Relaxed crystal structures

In2GeS (I-42d), relaxed in HSE06+D3:
{"group": "I-42d", "cell": {"a": 5.93, "c": 12.166}, "sites": [["In", "8d", 0.2437, 0.25, 0.125], ["Ge", "4a", 0, 0, 0], ["S", "4b", 0, 0, 0.5]]}

CaGeN2 (I-42d), relaxed in HSE06+D3:
{"group": "I-42d", "cell": {"a": 5.38, "c": 6.992}, "sites": [["Ca", "4a", 0, 0, 0], ["Ge", "4b", 0, 0, 0.5], ["N", "8d", 0.3282, 0.25, 0.125]]}

CsTaN2 (I-42d), relaxed in HSE06+D3:
{"group": "I-42d", "cell": {"a": 6.115, "c": 8.714}, "sites": [["Cs", "4a", 0, 0, 0], ["Ta", "4b", 0, 0, 0.5], ["N", "8d", 0.4346, 0.25, 0.125]]}

CuAlS2 (I-42d), relaxed in HSE06+D3:
{"group": "I-42d", "cell": {"a": 5.267, "c": 10.356}, "sites": [["Cu", "4a", 0, 0, 0], ["Al", "4b", 0, 0, 0.5], ["S", "8d", 0.2592, 0.25, 0.125]]}

AgAlS2 (I-42d), relaxed in HSE06+D3:
{"group": "I-42d", "cell": {"a": 5.669, "c": 10.213}, "sites": [["Ag", "4a", 0, 0, 0], ["Al", "4b", 0, 0, 0.5], ["S", "8d", 0.2939, 0.25, 0.125]]}

MgGeP2 (I-42d), relaxed in HSE06+D3:
{"group": "I-42d", "cell": {"a": 5.701, "c": 10.444}, "sites": [["Mg", "4a", 0, 0, 0], ["Ge", "4b", 0, 0, 0.5], ["P", "8d", 0.2791, 0.25, 0.125]]}

LiAlTe2 (I-42d), relaxed in HSE06+D3:
{"group": "I-42d", "cell": {"a": 6.207, "c": 11.617}, "sites": [["Li", "4a", 0, 0, 0], ["Al", "4b", 0, 0, 0.5], ["Te", "8d", 0.2607, 0.25, 0.125]]}

AgAlTe2 (I-42d), relaxed in HSE06+D3:
{"group": "I-42d", "cell": {"a": 6.281, "c": 11.845}, "sites": [["Ag", "4a", 0, 0, 0], ["Al", "4b", 0, 0, 0.5], ["Te", "8d", 0.2718, 0.25, 0.125]]}

ZnSiAs2 (I-42d), relaxed in HSE06+D3:
{"group": "I-42d", "cell": {"a": 5.556, "c": 10.781}, "sites": [["Zn", "4a", 0, 0, 0], ["Si", "4b", 0, 0, 0.5], ["As", "8d", 0.2644, 0.25, 0.125]]}

CuBS2 (I-42d), relaxed in HSE06+D3:
{"group": "I-42d", "cell": {"a": 4.972, "c": 8.854}, "sites": [["Cu", "4a", 0, 0, 0], ["B", "4b", 0, 0, 0.5], ["S", "8d", 0.3068, 0.25, 0.125]]}

LiPN2 (I-42d), relaxed in HSE06+D3:
{"group": "I-42d", "cell": {"a": 4.458, "c": 7.189}, "sites": [["Li", "4a", 0, 0, 0], ["P", "4b", 0, 0, 0.5], ["N", "8d", 0.3265, 0.25, 0.125]]}
